Relaxed structures from a DFT study of As on Ga's site at the As core of the 30° Shockley partial in GaAs (F-43m)

They can include metastable forms and reference structures, such as a clean host or a free molecule. Learned potentials proposed many of the starting structures, and made any amorphous part.

The defect in the dipole's cell (As289Ga287), relaxed in r2SCAN:
576
Lattice="21.4436 -19.6645 0.9696 20.3312 19.6645 -0.8532 0 0 16.0337" pbc="T T T"
As 12.497 9.408 -0.362
Ga 28.724 10.24 -0.279
As 17.202 6.138 -0.186
Ga 19.522 6.947 -0.15
Ga 26.46 6.942 -0.201
As 19.496 9.401 -0.159
As 26.43 9.396 -0.202
Ga 14.832 10.217 -0.232
Ga 21.813 10.216 -0.15
As 14.856 12.677 -0.202
Ga 24.22 3.673 -0.098
As 24.154 6.126 -0.149
As 21.816 12.673 -0.11
Ga 17.188 13.488 -0.125
Ga 24.129 13.493 -0.134
As 17.25 15.943 -0.035
As 24.16 15.954 -0.048
Ga 19.58 16.777 -0.004
Ga 12.994 -2.906 0.24
Ga 26.861 -2.859 0.235
As 29.295 -6.942 0.401
As 10.765 -3.888 0.419
As 31.642 -3.588 0.396
Ga 10.737 -6.293 0.452
Ga 31.623 -6.07 0.496
As 8.396 -6.988 0.609
Ga 6.141 -2.9 0.775
Ga 33.997 -2.808 0.867
As 6.262 -0.395 0.98
As 41.212 -0.424 1.119
Ga 3.97 0.448 1.062
Ga 38.923 0.414 1.171
As 4.207 2.893 1.227
As 34.158 -0.366 1.287
Ga 6.564 3.655 1.258
As 9.589 -0.57 1.438
As 6.644 6.118 1.383
Ga 34.485 3.748 1.51
As 34.525 6.19 1.537
Ga 8.987 6.916 1.552
Ga 11.328 10.248 1.617
As 11.435 2.782 1.674
As 32.186 2.996 1.678
As 13.69 6.127 1.715
Ga 29.908 7.003 1.675
As 29.893 9.443 1.698
Ga 13.742 3.67 1.788
As 27.623 6.138 1.794
Ga 16.018 6.945 1.803
As 16.001 9.401 1.786
As 22.969 9.398 1.849
Ga 18.327 10.214 1.842
Ga 25.279 10.216 1.812
As 18.437 2.86 1.903
As 25.383 2.857 1.91
Ga 20.75 3.674 1.916
Ga 27.679 3.681 1.852
As 20.685 6.127 1.862
Ga 22.997 6.943 1.855
As 18.34 12.67 1.882
As 25.277 12.672 1.851
Ga 20.659 13.488 1.904
As 23.222 -0.42 2.042
As 30.041 -0.409 1.956
Ga 11.761 0.343 1.978
Ga 25.521 0.403 2.007
As 20.704 15.944 1.994
Ga 23.018 16.777 1.984
As 16.28 -0.412 2.087
Ga 18.578 0.411 2.056
As 18.723 -16.788 2.216
Ga 21.034 -15.955 2.186
As 21.045 -3.685 2.179
Ga 16.407 -2.865 2.194
Ga 23.357 -2.871 2.186
As 21.102 -13.501 2.256
Ga 16.496 -12.668 2.314
Ga 23.421 -12.68 2.266
As 16.502 -10.218 2.33
As 23.448 -10.226 2.29
Ga 18.81 -9.403 2.287
Ga 25.776 -9.42 2.335
As 18.79 -6.951 2.264
As 25.769 -6.962 2.305
Ga 14.157 -6.147 2.334
Ga 21.102 -6.137 2.251
As 14.113 -3.694 2.273
As 28.052 -3.682 2.283
Ga 9.586 -2.896 2.317
Ga 30.372 -2.822 2.322
Ga 28.094 -6.139 2.377
Ga 32.166 0.656 2.381
As 30.45 -10.27 2.484
Ga 11.877 -9.431 2.462
As 11.863 -6.988 2.481
As 32.792 -6.939 2.537
Ga 7.247 -6.164 2.635
As 7.295 -3.709 2.721
Ga 35.133 -6.152 2.761
As 35.187 -3.694 2.849
Ga 37.542 -2.891 2.947
As 2.805 -0.421 3.019
As 7.617 0.259 3.042
Ga 0.524 0.424 3.051
As 37.783 -0.437 3.159
Ga 35.501 0.365 3.252
As 7.739 2.796 3.289
As 35.611 2.854 3.464
Ga 10.172 3.536 3.608
As 10.147 6.035 3.59
Ga 33.378 6.992 3.56
As 12.487 9.391 3.649
Ga 31.082 3.85 3.692
As 31.049 6.265 3.682
Ga 12.484 6.912 3.694
Ga 28.739 10.232 3.722
As 14.928 2.854 3.833
As 28.841 2.862 3.843
As 17.191 6.125 3.823
Ga 26.467 6.953 3.803
As 19.49 9.393 3.848
As 26.436 9.406 3.804
Ga 14.822 10.213 3.777
As 14.842 12.677 3.81
As 21.92 2.855 3.93
Ga 17.255 3.671 3.887
Ga 24.222 3.673 3.908
As 24.162 6.128 3.856
Ga 19.514 6.939 3.858
Ga 21.808 10.211 3.857
As 21.814 12.667 3.896
Ga 17.175 13.485 3.889
Ga 24.126 13.489 3.871
As 19.77 -0.417 4.05
Ga 22.064 0.403 4.035
Ga 28.913 0.38 3.98
As 17.227 15.942 3.986
As 24.164 15.948 3.956
Ga 19.553 16.777 4.012
As 12.716 -0.436 4.137
As 26.629 -0.423 4.054
Ga 15.043 0.408 4.055
As 22.169 -16.78 4.187
Ga 17.571 -15.963 4.238
Ga 24.493 -15.939 4.204
As 17.579 -3.688 4.196
As 24.533 -3.695 4.214
Ga 19.88 -2.868 4.172
As 17.637 -13.505 4.3
As 24.576 -13.489 4.276
Ga 19.946 -12.682 4.268
Ga 26.914 -12.697 4.339
As 19.965 -10.226 4.289
Ga 15.35 -9.408 4.344
Ga 22.281 -9.41 4.289
As 15.329 -6.96 4.323
As 22.267 -6.957 4.265
Ga 17.632 -6.14 4.267
Ga 24.588 -6.148 4.292
Ga 12.939 -2.88 4.271
Ga 26.85 -2.868 4.25
As 13.05 -10.237 4.431
As 26.952 -10.234 4.353
As 29.299 -6.94 4.408
As 10.625 -3.625 4.437
As 31.658 -3.587 4.401
Ga 29.285 -9.415 4.459
Ga 10.669 -6.11 4.463
Ga 31.628 -6.07 4.501
As 8.39 -6.983 4.612
Ga 6.135 -2.867 4.761
Ga 34.036 -2.846 4.86
Ga 32.252 0.651 4.863
As 6.154 -0.397 5.015
Ga 3.892 0.448 5.057
As 41.139 -0.422 5.154
Ga 38.852 0.414 5.217
As 4.193 2.888 5.238
As 34.373 -0.433 5.282
Ga 6.555 3.654 5.311
As 6.636 6.12 5.375
Ga 34.507 3.752 5.487
As 34.534 6.192 5.542
As 32.224 2.976 5.641
Ga 8.981 6.912 5.557
Ga 11.325 10.248 5.624
As 11.381 2.778 5.713
As 13.674 6.109 5.73
Ga 29.904 7.01 5.712
As 29.891 9.447 5.717
Ga 13.725 3.646 5.804
Ga 27.671 3.685 5.829
As 27.618 6.142 5.801
Ga 16.008 6.933 5.811
As 15.995 9.391 5.791
Ga 18.323 10.205 5.849
Ga 25.271 10.201 5.82
As 30.241 -0.352 5.949
As 18.441 2.857 5.907
As 25.377 2.856 5.918
Ga 20.752 3.671 5.923
As 20.684 6.123 5.868
Ga 22.996 6.936 5.86
As 22.962 9.388 5.856
As 18.337 12.66 5.887
As 25.258 12.651 5.861
Ga 20.656 13.483 5.909
As 16.299 -0.421 6.028
Ga 18.592 0.407 6.023
Ga 25.486 0.402 6.044
As 20.699 15.938 5.995
Ga 23.01 16.775 5.981
As 23.198 -0.424 6.066
As 18.705 -16.787 6.23
Ga 21.018 -15.952 6.202
As 21.043 -3.688 6.191
Ga 16.412 -2.873 6.187
Ga 23.354 -2.874 6.197
Ga 11.611 0.371 6.225
As 21.096 -13.498 6.268
Ga 16.502 -12.666 6.318
Ga 23.414 -12.673 6.282
As 16.505 -10.217 6.34
As 23.448 -10.219 6.299
Ga 18.812 -9.404 6.298
Ga 25.777 -9.413 6.344
As 18.791 -6.953 6.275
As 25.777 -6.953 6.312
Ga 14.163 -6.161 6.327
Ga 21.101 -6.14 6.262
As 14.122 -3.71 6.254
As 28.076 -3.663 6.286
Ga 30.4 -2.785 6.32
Ga 11.876 -9.435 6.431
As 11.863 -6.992 6.412
Ga 28.105 -6.125 6.383
As 30.448 -10.273 6.488
As 32.787 -6.939 6.547
Ga 7.227 -6.202 6.638
Ga 9.522 -2.998 6.582
As 7.222 -3.76 6.726
Ga 35.126 -6.151 6.781
As 35.169 -3.691 6.885
Ga 37.519 -2.879 6.97
As 2.767 -0.424 7.023
Ga 7.303 0.438 7.029
Ga 0.504 0.426 7.055
As 9.49 -0.608 7.236
As 37.695 -0.419 7.218
Ga 35.402 0.443 7.343
As 7.746 2.851 7.322
As 35.592 2.901 7.486
Ga 10.146 3.6 7.633
As 10.152 6.078 7.605
Ga 33.372 6.992 7.563
Ga 31.084 3.73 7.679
As 31.069 6.183 7.68
Ga 12.488 6.931 7.705
As 12.492 9.404 7.656
Ga 28.724 10.229 7.733
As 14.949 2.85 7.84
As 28.813 2.886 7.841
As 17.196 6.132 7.83
Ga 26.459 6.938 7.814
As 26.428 9.39 7.813
Ga 14.828 10.213 7.785
As 14.852 12.673 7.816
Ga 29.001 0.441 7.913
As 21.917 2.851 7.94
Ga 17.264 3.68 7.89
Ga 24.221 3.671 7.918
As 24.153 6.123 7.866
Ga 19.518 6.941 7.865
As 19.489 9.394 7.856
Ga 21.806 10.207 7.865
As 21.804 12.661 7.905
Ga 17.183 13.485 7.893
Ga 24.114 13.477 7.879
As 26.702 -0.411 8.03
Ga 15.212 0.41 8.037
As 17.241 15.94 7.984
As 24.133 15.932 7.961
Ga 19.567 16.775 8.02
As 12.964 -0.464 8.107
As 19.732 -0.417 8.06
Ga 22.032 0.398 8.051
As 22.164 -16.779 8.196
Ga 24.489 -15.94 8.218
As 17.568 -3.688 8.204
As 24.544 -3.687 8.219
Ga 19.871 -2.868 8.18
Ga 17.57 -15.957 8.256
As 17.635 -13.501 8.312
As 24.574 -13.49 8.286
Ga 19.944 -12.68 8.281
Ga 26.915 -12.702 8.347
As 19.968 -10.225 8.299
Ga 22.283 -9.407 8.301
As 15.318 -6.964 8.331
As 22.273 -6.954 8.273
Ga 17.624 -6.141 8.275
Ga 24.594 -6.142 8.299
Ga 12.99 -2.924 8.273
Ga 26.862 -2.86 8.25
As 13.031 -10.224 8.432
As 26.95 -10.237 8.36
Ga 15.34 -9.414 8.352
As 29.294 -6.942 8.417
As 10.755 -3.895 8.449
As 31.642 -3.587 8.413
Ga 29.284 -9.417 8.466
Ga 10.732 -6.304 8.466
Ga 31.622 -6.07 8.512
As 8.392 -7.001 8.615
Ga 6.098 -2.905 8.759
Ga 33.997 -2.808 8.885
As 6.119 -0.435 8.955
Ga 3.883 0.447 9.04
As 41.174 -0.426 9.17
Ga 38.897 0.414 9.209
As 4.209 2.89 9.243
As 34.161 -0.366 9.309
Ga 6.573 3.689 9.315
As 6.634 6.145 9.4
Ga 34.484 3.748 9.527
As 34.524 6.189 9.552
Ga 8.982 6.93 9.575
Ga 11.329 10.254 9.634
As 11.43 2.808 9.69
As 32.186 2.996 9.696
As 13.691 6.13 9.733
Ga 29.907 6.999 9.691
As 29.892 9.439 9.713
As 9.578 -0.623 9.774
Ga 13.749 3.674 9.804
As 27.622 6.136 9.81
Ga 16.02 6.946 9.82
As 16.002 9.402 9.802
Ga 25.273 10.203 9.827
As 18.439 2.858 9.917
As 25.383 2.855 9.926
Ga 20.751 3.672 9.932
Ga 27.679 3.679 9.868
As 20.683 6.124 9.877
Ga 22.995 6.937 9.871
As 22.963 9.39 9.864
Ga 18.328 10.213 9.859
As 18.34 12.669 9.899
As 25.266 12.655 9.863
Ga 20.659 13.487 9.921
As 30.042 -0.409 9.973
Ga 11.772 0.39 10.042
Ga 25.522 0.402 10.021
As 20.707 15.943 10.01
Ga 23.021 16.776 9.996
As 16.299 -0.419 10.087
As 23.224 -0.422 10.055
Ga 18.591 0.409 10.062
As 18.714 -16.787 10.239
Ga 21.023 -15.951 10.213
As 21.047 -3.686 10.194
Ga 16.419 -2.873 10.207
Ga 23.359 -2.873 10.201
As 21.098 -13.498 10.279
Ga 16.496 -12.67 10.331
Ga 23.417 -12.677 10.294
As 16.503 -10.221 10.346
As 23.446 -10.223 10.311
Ga 18.811 -9.406 10.305
As 18.792 -6.954 10.279
As 25.769 -6.961 10.322
Ga 14.166 -6.166 10.346
Ga 21.103 -6.138 10.267
As 14.129 -3.714 10.286
As 28.052 -3.682 10.299
Ga 30.371 -2.822 10.338
Ga 25.774 -9.418 10.353
Ga 28.094 -6.138 10.393
Ga 9.56 -3.019 10.386
Ga 32.167 0.656 10.401
As 30.449 -10.26 10.501
Ga 11.882 -9.454 10.468
As 11.874 -7.016 10.479
As 32.793 -6.935 10.554
Ga 7.238 -6.2 10.641
As 7.255 -3.756 10.703
Ga 35.134 -6.15 10.779
Ga 7.495 0.405 10.819
As 35.187 -3.692 10.869
Ga 37.542 -2.89 10.97
As 2.815 -0.424 11.044
Ga 0.534 0.424 11.085
As 37.777 -0.438 11.198
Ga 35.497 0.367 11.283
As 7.803 2.824 11.296
As 35.608 2.857 11.485
Ga 10.183 3.59 11.624
As 10.168 6.074 11.607
Ga 33.378 6.989 11.577
Ga 31.08 3.85 11.71
As 31.048 6.266 11.7
Ga 12.498 6.934 11.712
As 12.497 9.408 11.665
Ga 28.737 10.227 11.741
As 14.94 2.855 11.848
As 17.196 6.129 11.839
Ga 26.466 6.95 11.821
As 26.433 9.401 11.821
Ga 14.83 10.223 11.795
As 14.849 12.685 11.827
As 21.921 2.854 11.946
As 28.839 2.862 11.861
Ga 17.263 3.675 11.902
Ga 24.222 3.672 11.925
As 24.161 6.126 11.873
Ga 19.517 6.941 11.875
As 19.493 9.396 11.864
Ga 21.811 10.212 11.873
As 21.819 12.669 11.912
Ga 17.183 13.491 11.907
Ga 24.133 13.487 11.886
Ga 22.069 0.403 12.049
Ga 28.91 0.38 11.997
As 17.238 15.946 12.005
As 24.182 15.947 11.964
Ga 19.568 16.778 12.032
As 12.796 -0.448 12.126
As 19.778 -0.417 12.06
As 26.626 -0.424 12.071
Ga 15.1 0.409 12.057
As 22.176 -16.779 12.205
Ga 24.505 -15.949 12.223
As 17.585 -3.691 12.212
As 24.532 -3.695 12.232
Ga 19.885 -2.868 12.187
Ga 17.568 -15.962 12.26
As 17.634 -13.503 12.321
As 24.58 -13.495 12.298
Ga 19.944 -12.681 12.291
As 19.963 -10.225 12.31
Ga 22.279 -9.408 12.31
As 15.333 -6.967 12.34
As 22.266 -6.955 12.284
Ga 17.635 -6.142 12.284
Ga 24.588 -6.148 12.311
Ga 12.961 -2.9 12.278
Ga 26.849 -2.868 12.268
Ga 26.915 -12.687 12.363
As 13.051 -10.242 12.448
As 26.951 -10.226 12.374
Ga 15.35 -9.414 12.361
As 29.298 -6.936 12.425
As 10.669 -3.715 12.442
As 31.657 -3.585 12.419
Ga 29.286 -9.409 12.478
Ga 10.69 -6.178 12.469
Ga 31.628 -6.067 12.519
As 8.389 -6.99 12.628
Ga 6.167 -2.899 12.758
Ga 34.035 -2.845 12.878
As 6.395 -0.436 12.891
Ga 32.246 0.653 12.884
Ga 4.082 0.422 12.997
As 41.168 -0.423 13.191
Ga 38.873 0.415 13.248
As 4.25 2.877 13.238
As 34.365 -0.432 13.306
Ga 6.606 3.667 13.298
As 6.652 6.13 13.394
Ga 34.504 3.755 13.508
As 34.531 6.195 13.563
Ga 8.992 6.926 13.575
Ga 11.33 10.256 13.641
As 11.41 2.798 13.712
As 32.222 2.978 13.66
As 13.688 6.122 13.745
Ga 29.902 7.012 13.732
As 29.89 9.449 13.738
Ga 13.741 3.661 13.819
Ga 27.67 3.685 13.847
As 27.617 6.142 13.82
Ga 16.019 6.943 13.828
As 16.004 9.401 13.808
Ga 25.273 10.203 13.838
As 18.445 2.86 13.925
As 25.376 2.856 13.936
Ga 20.755 3.674 13.94
As 20.686 6.127 13.885
Ga 22.998 6.938 13.877
As 22.964 9.391 13.873
Ga 18.331 10.213 13.866
As 18.349 12.669 13.904
As 25.262 12.654 13.878
Ga 20.671 13.492 13.926
As 16.329 -0.419 14.042
As 30.237 -0.352 13.967
Ga 18.613 0.411 14.038
As 20.729 15.949 14.011
Ga 23.05 16.785 13.993
As 23.195 -0.423 14.085
Ga 25.484 0.402 14.062
As 18.711 -16.786 14.249
Ga 21.026 -15.955 14.219
As 21.042 -3.685 14.211
Ga 16.422 -2.871 14.202
Ga 23.353 -2.873 14.215
Ga 11.702 0.386 14.156
As 21.099 -13.5 14.287
Ga 16.499 -12.664 14.339
Ga 23.418 -12.676 14.299
As 23.449 -10.221 14.318
Ga 18.81 -9.402 14.317
As 18.789 -6.95 14.296
As 25.777 -6.953 14.332
Ga 14.167 -6.165 14.344
Ga 21.099 -6.137 14.281
As 14.135 -3.714 14.269
As 28.075 -3.662 14.305
Ga 30.399 -2.785 14.337
As 16.502 -10.215 14.361
Ga 25.778 -9.412 14.366
As 11.872 -7.008 14.438
Ga 28.105 -6.124 14.402
As 30.453 -10.262 14.507
Ga 11.88 -9.446 14.453
Ga 9.556 -3.061 14.533
As 32.79 -6.933 14.564
Ga 7.232 -6.201 14.662
As 7.239 -3.758 14.747
Ga 35.13 -6.147 14.798
As 35.174 -3.689 14.902
Ga 37.524 -2.878 14.986
As 9.633 -0.667 14.993
As 2.928 -0.416 15.007
Ga 7.461 0.418 14.986
Ga 0.616 0.418 15.056
As 37.697 -0.419 15.234
As 7.79 2.844 15.319
Ga 35.403 0.445 15.36
As 35.594 2.903 15.503
Ga 10.18 3.596 15.649
As 10.165 6.076 15.617
Ga 33.37 6.997 15.587
Ga 31.082 3.732 15.697
As 31.068 6.185 15.698
Ga 12.495 6.936 15.719
Ga 28.998 0.441 15.932
As 14.956 2.857 15.857
As 28.811 2.886 15.859
Ga 17.267 3.687 15.908
As 26.699 -0.411 16.049
Ga 15.242 0.417 16.047
As 21.916 2.853 15.958
As 13.006 -0.448 16.089
As 19.729 -0.413 16.086
Ga 22.03 0.4 16.073
As 22.191 -16.783 16.204
Ga 24.515 -15.954 16.211
As 17.564 -3.683 16.227
As 24.542 -3.686 16.238
Ga 19.868 -2.865 16.2
Ga 17.572 -15.957 16.272
As 17.635 -13.5 16.33
As 24.588 -13.501 16.296
Ga 19.945 -12.679 16.297
As 19.968 -10.224 16.316
Ga 22.283 -9.406 16.317
As 22.272 -6.952 16.291
Ga 17.62 -6.136 16.296
Ga 24.593 -6.141 16.317
Ga 26.926 -12.708 16.363
As 26.955 -10.242 16.38
Ga 15.337 -9.408 16.373
As 15.314 -6.957 16.355
As 13.029 -10.218 16.461
Ga 29.286 -9.417 16.485
